Relaxed surfaces of SnCd30Se16S16 (Cm)

Miller indices refer to the conventional cell with roughly a = 16.9 Å, b = 16.9 Å, c = 11.9 Å, beta = 90.1°. A slab's termination, or an adsorbate's site, needn't be the most stable one. Unless it was free, the lattice is the bulk crystal's, which may come from another functional.

A (111) slab (60 Cd, 32 S, 32 Se and 2 Sn atoms), relaxed in r2SCAN+rVV10 with the first 63 atoms held:
126
Lattice="11.8812 0 0 0.0018 16.8146 0 0 0 29.4864" pbc="T T F"
Cd 2.979 1.989 11.461
Se 10.405 4.107 11.536
Cd 8.859 6.199 11.527
Se 10.417 8.44 11.533
Cd 8.768 10.686 11.511
Cd 8.915 14.696 11.547
S 4.468 16.752 11.513
S 10.399 16.759 11.532
Cd 8.803 1.974 11.568
Se 4.517 4.121 11.563
Se 4.499 8.456 11.568
S 4.461 12.641 11.59
S 10.408 12.634 11.599
Cd 2.977 14.706 11.56
Cd 3.061 6.281 11.663
Cd 3.004 10.584 11.695
Cd 6.037 0.02 13.525
Se 1.445 2.074 13.587
Cd 11.866 12.619 13.644
S 1.463 14.677 13.616
S 7.447 14.674 13.621
Cd 11.84 16.729 13.621
Cd 6.115 4.027 13.728
Se 1.458 6.307 13.72
Se 7.452 6.338 13.72
S 1.478 10.565 13.702
S 7.457 10.551 13.683
Cd 5.962 12.621 13.657
Cd 11.742 4.194 13.826
Cd 0.044 8.493 13.789
Cd 5.965 8.491 13.759
Se 7.68 1.973 13.888
Cd 3.013 14.644 15.598
Cd 3.023 2.076 15.657
S 4.444 12.563 15.714
S 10.393 12.592 15.704
Cd 8.947 14.685 15.669
Se 4.509 16.755 15.709
Se 10.293 0.186 15.797
Se 10.171 3.976 15.838
Se 4.477 4.236 15.826
S 4.46 8.449 15.804
S 10.398 8.441 15.797
Cd 2.981 10.494 15.755
Cd 8.918 10.509 15.764
Cd 9.004 6.281 15.877
Cd 2.983 6.384 15.869
Se 7.645 2.191 17.626
Sn 11.832 0.007 17.793
Cd 6.066 0.185 17.842
Cd 11.722 4.379 17.828
S 1.49 10.476 17.804
S 7.438 10.457 17.819
Cd 5.952 12.509 17.767
Cd 11.819 12.471 17.775
Se 1.469 14.727 17.844
Se 7.397 14.698 17.784
Se 1.444 2.101 17.883
S 1.474 6.324 17.917
S 7.433 6.345 17.905
Cd 5.96 8.389 17.863
Cd 11.875 8.404 17.881
Cd 6.044 4.189 17.972
Se 4.61 8.411 7.05
Se 10.347 12.498 7.078
S 4.466 4.128 7.238
S 10.501 4.067 7.169
Se 4.539 12.709 7.189
Se 10.556 8.466 7.292
S 4.475 16.77 7.283
S 10.456 16.798 7.288
Cd 3.376 10.527 7.747
Cd 3.322 2.036 7.832
Cd 9.439 6.18 7.79
Cd 3.445 6.285 7.766
Cd 9.272 14.655 7.754
Cd 9.269 2.033 7.865
Cd 3.2 14.759 7.932
Se 7.654 10.616 9.206
Cd 11.802 4.027 9.3
Cd 5.932 4.11 9.289
Cd 6.021 8.638 9.309
Cd 11.526 12.703 9.275
Se 7.378 6.312 9.366
Sn 11.84 8.439 9.377
Cd 5.983 12.592 9.42
Cd 5.909 16.739 9.352
Cd 11.817 16.728 9.38
S 1.434 2.01 9.454
S 7.367 2.03 9.463
Se 1.439 6.297 9.508
Se 1.41 10.551 9.529
S 7.416 14.729 9.509
S 1.375 14.638 9.6
Cd 8.767 2.284 19.935
S 4.395 8.376 19.88
S 10.354 8.376 19.917
Se 10.365 12.538 19.949
Se 4.396 12.553 19.909
Se 4.463 0.042 19.979
Se 10.438 0.034 19.96
S 4.429 4.246 19.977
S 10.378 4.269 20.001
Cd 2.92 6.304 20.04
Cd 8.845 6.312 20.033
Cd 2.846 10.394 19.99
Cd 8.789 10.389 19.998
Cd 8.801 14.66 19.994
Cd 2.977 2.194 20.179
Cd 2.953 14.726 20.178
Cd 6.228 8.331 21.549
Cd 6.334 4.207 21.589
Cd 0.368 4.26 21.601
Cd 0.318 8.324 21.57
Cd 6.344 12.606 21.623
Cd 0.54 0.07 21.723
Cd 6.437 0.087 21.654
Cd 0.403 12.554 21.673
S 7.612 2.177 22.179
S 1.588 6.307 22.183
S 7.481 6.304 22.16
S 1.577 2.21 22.264
Se 1.634 10.405 22.322
Se 7.526 10.426 22.299
Se 7.633 14.729 22.34
Se 1.629 14.692 22.44

A (111) slab (60 Cd, 32 S, 32 Se and 2 Sn atoms), relaxed in r2SCAN+rVV10 with the first 62 atoms held:
126
Lattice="11.8812 0 0 0.0018 16.8146 0 0 0 29.366" pbc="T T F"
Cd 5.951 4.089 11.431
Cd 11.818 4.051 11.439
Se 7.395 6.278 11.449
S 7.437 2.037 11.484
S 1.488 2.056 11.469
Se 1.467 6.306 11.509
Sn 11.832 8.402 11.458
Cd 6.067 8.579 11.507
Se 1.445 10.495 11.548
Cd 11.723 12.774 11.492
Cd 5.96 16.783 11.527
Cd 11.875 16.798 11.545
Cd 6.044 12.584 11.637
S 1.474 14.719 11.582
S 7.434 14.739 11.569
Cd 2.979 1.989 13.534
Cd 8.803 1.974 13.641
Se 4.517 4.121 13.636
Se 10.405 4.107 13.609
Cd 8.859 6.199 13.6
Se 10.417 8.44 13.606
Se 4.499 8.456 13.641
Cd 8.768 10.686 13.583
Cd 2.977 14.706 13.633
Cd 8.915 14.696 13.62
S 4.468 16.752 13.586
S 10.399 16.759 13.605
Cd 3.061 6.281 13.736
S 4.461 12.641 13.663
S 10.408 12.634 13.672
Cd 3.004 10.584 13.768
Cd 6.037 0.02 15.598
Se 1.445 2.074 15.66
Cd 5.962 12.621 15.73
Cd 11.866 12.619 15.717
S 1.463 14.677 15.689
S 7.447 14.674 15.694
Cd 11.84 16.729 15.694
Cd 6.115 4.027 15.801
Se 1.458 6.307 15.793
Se 7.452 6.338 15.793
Cd 5.965 8.491 15.832
S 1.478 10.565 15.775
S 7.457 10.551 15.756
Cd 11.742 4.194 15.899
Cd 0.044 8.493 15.862
Se 7.68 1.973 15.961
Cd 3.023 2.076 17.73
Cd 3.013 14.644 17.671
Cd 8.947 14.685 17.742
Cd 2.981 10.494 17.828
Cd 8.918 10.509 17.837
S 4.444 12.563 17.787
S 10.393 12.592 17.777
Se 4.509 16.755 17.782
Se 10.293 0.186 17.87
Se 10.171 3.976 17.911
Se 4.477 4.236 17.899
Cd 2.983 6.384 17.942
S 4.46 8.449 17.877
S 10.398 8.441 17.87
Cd 9.004 6.281 17.95
Se 7.865 10.4 6.963
Se 1.544 10.562 6.985
Se 1.584 14.734 7.121
S 1.52 2.073 7.228
S 7.555 6.207 7.223
S 1.466 6.259 7.184
Se 7.562 14.712 7.157
S 7.431 2.05 7.289
Cd 0.392 8.412 7.732
Cd 6.54 8.438 7.716
Cd 0.359 4.15 7.792
Cd 6.6 12.38 7.841
Cd 0.309 0.01 7.858
Cd 6.347 4.179 7.854
Cd 0.233 12.657 7.855
Cd 6.262 16.765 7.89
Cd 3.015 6.257 9.137
Cd 2.985 10.533 9.141
Cd 8.868 2.04 9.332
Cd 2.925 2.052 9.304
Cd 8.968 6.29 9.279
S 4.379 4.146 9.428
S 10.344 4.146 9.41
Se 4.489 8.387 9.375
Cd 2.893 14.731 9.386
Cd 8.917 14.655 9.401
Se 10.282 8.638 9.469
Se 10.182 12.371 9.486
Se 4.503 12.634 9.478
S 4.384 16.809 9.535
S 10.351 16.801 9.53
Se 7.651 10.585 11.284
Se 7.461 2.12 19.602
S 1.418 10.496 19.848
Sn 11.854 16.808 19.844
Se 1.447 2.102 19.946
Cd 11.703 4.376 19.942
S 7.386 10.476 19.875
Cd 5.839 12.505 19.937
Cd 11.691 12.456 19.945
Se 1.43 14.671 19.89
Se 7.353 14.673 19.872
S 1.442 6.337 19.972
S 7.415 6.341 19.991
Cd 5.914 8.381 20.002
Cd 11.828 8.403 19.998
Cd 5.919 0.112 20.076
Cd 5.999 4.198 20.118
Cd 9.244 2.352 21.346
Cd 3.26 10.398 21.501
Cd 9.22 10.408 21.537
Cd 9.293 14.595 21.525
Cd 3.353 6.301 21.56
Cd 9.312 6.3 21.595
Cd 3.417 14.722 21.635
Cd 3.453 2.139 21.669
Se 10.588 0.044 22.046
S 4.522 8.391 22.115
S 10.493 8.398 22.139
S 10.54 4.244 22.207
S 4.536 4.255 22.204
Se 4.537 12.51 22.231
Se 10.542 12.51 22.301
Se 4.632 0.001 22.4

A (11-1) slab (60 Cd, 32 S, 32 Se and 2 Sn atoms), relaxed in r2SCAN+rVV10 with the first 63 atoms held:
126
Lattice="11.8812 0 0 0.0011 16.8166 0 0 0 29.5046" pbc="T T F"
Cd 11.838 4.161 11.54
Cd 11.873 0.012 11.615
S 4.466 2.053 11.566
S 10.397 2.072 11.573
Cd 6.037 4.065 11.645
Se 4.507 6.249 11.562
Sn 11.832 8.333 11.626
Cd 5.959 16.811 11.6
Se 4.498 10.516 11.677
Se 10.416 10.482 11.661
Cd 0.043 12.738 11.71
Cd 5.965 12.707 11.708
S 10.397 14.745 11.656
S 4.46 14.752 11.663
Se 10.293 6.337 11.807
Cd 6.066 8.382 11.803
Cd 2.979 2.004 13.618
Cd 8.803 2.111 13.602
Se 7.679 4.431 13.598
Se 1.444 4.13 13.699
Cd 3.023 6.2 13.698
Se 1.444 8.426 13.719
Cd 2.98 14.706 13.708
Cd 8.917 14.715 13.723
S 1.489 16.756 13.688
S 7.438 16.77 13.668
Se 7.645 8.169 13.81
Cd 3.003 10.646 13.805
S 7.456 12.634 13.769
S 1.477 12.654 13.783
Cd 8.767 10.462 13.907
Se 10.171 6.384 15.597
Se 4.517 2.109 15.749
Se 10.404 2.082 15.735
Cd 6.115 4.274 15.652
Cd 5.951 16.721 15.72
Cd 11.818 16.729 15.683
Cd 11.741 4.372 15.819
Cd 6.044 8.518 15.808
Cd 5.961 12.612 15.838
Cd 11.866 12.598 15.837
S 4.443 14.669 15.778
S 10.393 14.659 15.806
Se 4.476 6.372 15.857
S 4.46 10.545 15.862
S 10.408 10.553 15.855
Cd 11.722 8.374 15.998
Cd 8.858 2.076 17.827
Cd 3.061 2.212 17.909
Se 1.458 4.27 17.932
Cd 9.004 6.427 17.902
S 1.473 8.467 17.943
Cd 2.976 10.518 17.927
Cd 8.914 10.505 17.917
S 1.462 12.574 17.894
S 7.446 12.579 17.891
Cd 3.013 14.556 17.859
Cd 8.946 14.627 17.9
Se 7.396 16.742 17.91
Se 1.468 16.802 17.938
Se 7.452 4.269 17.963
Cd 2.983 6.419 18.006
S 7.433 8.454 17.963
Se 10.275 10.541 7.035
Se 4.27 10.481 7.135
Se 4.349 14.794 7.181
Se 10.278 14.81 7.151
S 4.391 2.13 7.333
S 10.319 2.075 7.286
S 4.305 6.234 7.264
S 10.273 6.187 7.272
Cd 11.322 8.329 7.736
Cd 11.511 12.667 7.813
Cd 5.633 0.087 7.917
Cd 11.594 0.067 7.917
Cd 11.502 4.136 7.863
Cd 5.573 4.212 7.92
Cd 5.477 8.317 7.851
Cd 5.543 12.618 7.851
Cd 8.963 10.49 9.311
Cd 8.985 2.09 9.435
Cd 3.016 6.145 9.418
Cd 8.974 6.2 9.449
Cd 3.031 2.099 9.454
S 1.484 4.141 9.499
S 7.483 4.148 9.497
Se 1.435 8.388 9.512
Se 7.452 8.363 9.504
Cd 3.093 10.566 9.465
Cd 3.104 14.834 9.492
Cd 9.038 14.825 9.469
S 1.54 0.03 9.586
S 7.487 0.025 9.565
Se 1.532 12.681 9.553
Se 7.5 12.66 9.555
S 10.518 10.423 19.866
S 10.466 6.334 19.996
S 4.499 6.399 20.037
S 4.539 10.578 19.953
Cd 11.815 12.605 20.03
Se 4.527 14.69 19.991
Sn 11.592 16.576 19.98
Se 4.574 2.06 20.051
Se 10.339 2.074 20.076
Cd 0.086 8.38 20.122
Cd 5.99 8.48 20.087
Cd 6.147 12.596 20.121
Cd 0.011 4.235 20.167
Cd 5.962 4.31 20.171
Se 9.943 14.498 20.401
Cd 6.234 16.718 20.356
Cd 8.635 10.53 21.539
Cd 2.511 2.188 21.565
Cd 2.603 6.294 21.648
Cd 8.567 6.443 21.59
Cd 2.643 10.475 21.562
Cd 2.531 14.617 21.597
Se 8.049 12.984 21.84
Cd 8.235 2.174 21.96
Se 1.184 16.814 22.124
S 1.471 8.403 22.208
S 7.394 8.522 22.181
S 1.387 4.247 22.276
S 7.347 4.425 22.268
Se 1.282 12.52 22.316
Se 7.574 16.669 22.487

A (100) slab (60 Cd, 32 S, 32 Se and 2 Sn atoms), relaxed in r2SCAN+rVV10 with the first 62 atoms held:
126
Lattice="11.8996 0 0 0 16.8029 0 0 0 29.451" pbc="T T F"
Cd 5.94 0 11.426
Se 1.562 2.104 11.434
S 7.373 2.101 11.416
Cd 11.814 4.126 11.401
Cd 5.958 4.201 11.409
Se 1.504 6.344 11.386
S 7.39 6.315 11.381
Cd 5.953 8.401 11.378
Se 1.504 10.458 11.386
S 7.39 10.488 11.381
Cd 5.958 12.602 11.409
Cd 11.814 12.677 11.401
Se 1.562 14.699 11.434
S 7.373 14.702 11.416
Cd 11.832 0 11.647
S 4.524 0 13.51
Cd 8.853 1.956 13.493
S 4.518 4.198 13.504
Se 10.34 4.17 13.544
Cd 8.767 6.227 13.485
S 4.542 8.401 13.489
Se 10.413 8.401 13.476
Cd 8.767 10.576 13.485
S 4.518 12.604 13.504
Se 10.34 12.633 13.544
Cd 8.853 14.847 13.493
Cd 3.046 2.093 13.639
Cd 3.136 6.308 13.555
Cd 3.136 10.494 13.555
Cd 3.046 14.71 13.639
Se 10.492 0 13.86
Cd 5.942 0 15.605
Se 1.388 1.786 15.597
S 7.392 2.087 15.616
Cd 0.12 4.013 15.591
Cd 5.964 4.181 15.61
Se 1.541 6.251 15.612
S 7.377 6.313 15.594
Cd 5.941 8.401 15.614
S 7.377 10.49 15.594
Se 1.541 10.552 15.612
Cd 5.964 12.622 15.61
Cd 0.12 12.79 15.591
S 7.392 14.716 15.616
Se 1.388 15.017 15.597
Cd 0.069 8.401 15.729
Cd 3.079 2.089 17.487
Cd 3.079 14.713 17.487
Se 10.576 0 17.556
S 4.52 0 17.717
Cd 8.847 2.046 17.696
S 4.519 4.171 17.714
Se 10.351 4.194 17.651
Cd 3.114 6.293 17.727
Cd 8.789 6.3 17.715
S 4.529 8.401 17.707
Cd 3.114 10.51 17.727
Cd 8.789 10.502 17.715
S 4.519 12.632 17.714
Se 10.351 12.609 17.651
Cd 8.847 14.757 17.696
Se 10.37 8.401 17.788
Se 1.693 2.068 6.922
Se 1.42 6.587 6.944
Se 1.42 10.216 6.944
Se 1.693 14.735 6.922
S 7.378 2.113 7.152
S 7.472 6.31 7.191
S 7.472 10.493 7.191
S 7.378 14.69 7.152
Cd 0.552 4.301 7.489
Cd 0.552 12.501 7.489
Cd 0.393 0 7.731
Cd 6.259 0 7.731
Cd 6.315 8.401 7.744
Cd 6.284 4.23 7.774
Cd 6.284 12.573 7.774
Cd 2.982 6.363 8.899
Cd 2.982 10.44 8.899
Cd 3.002 2.121 9.175
Cd 8.781 2.111 9.237
Se 10.404 4.183 9.213
Se 10.597 8.401 9.183
Se 10.404 12.62 9.213
Cd 3.002 14.681 9.175
Cd 8.781 14.692 9.237
Cd 8.898 6.335 9.264
Cd 8.898 10.468 9.264
S 4.418 0 9.405
Se 10.348 0 9.435
S 4.389 4.27 9.411
S 4.436 8.401 9.384
S 4.389 12.533 9.411
Sn 11.885 8.401 11.332
Sn 11.883 0 19.745
Cd 5.874 0 19.845
Se 1.509 2.119 19.804
S 7.354 2.076 19.765
Cd 5.903 4.179 19.843
S 7.338 6.289 19.798
S 7.338 10.514 19.798
Cd 5.903 12.624 19.843
Se 1.509 14.684 19.804
S 7.354 14.727 19.765
Cd 11.721 4.249 19.893
Se 1.525 6.275 19.867
Cd 5.904 8.401 19.863
Se 1.525 10.527 19.867
Cd 11.721 12.553 19.893
Cd 11.852 8.401 20.018
Cd 9.189 2.198 21.379
Cd 9.189 14.605 21.379
Cd 3.498 2.089 21.519
Cd 3.504 6.303 21.534
Cd 9.179 6.318 21.451
Cd 3.504 10.5 21.534
Cd 9.179 10.485 21.451
Cd 3.498 14.714 21.519
Se 10.54 0 21.972
S 4.657 4.182 22.047
S 4.657 12.621 22.047
S 4.655 0 22.068
S 4.675 8.401 22.071
Se 10.478 4.217 22.221
Se 10.446 8.401 22.245
Se 10.478 12.586 22.221
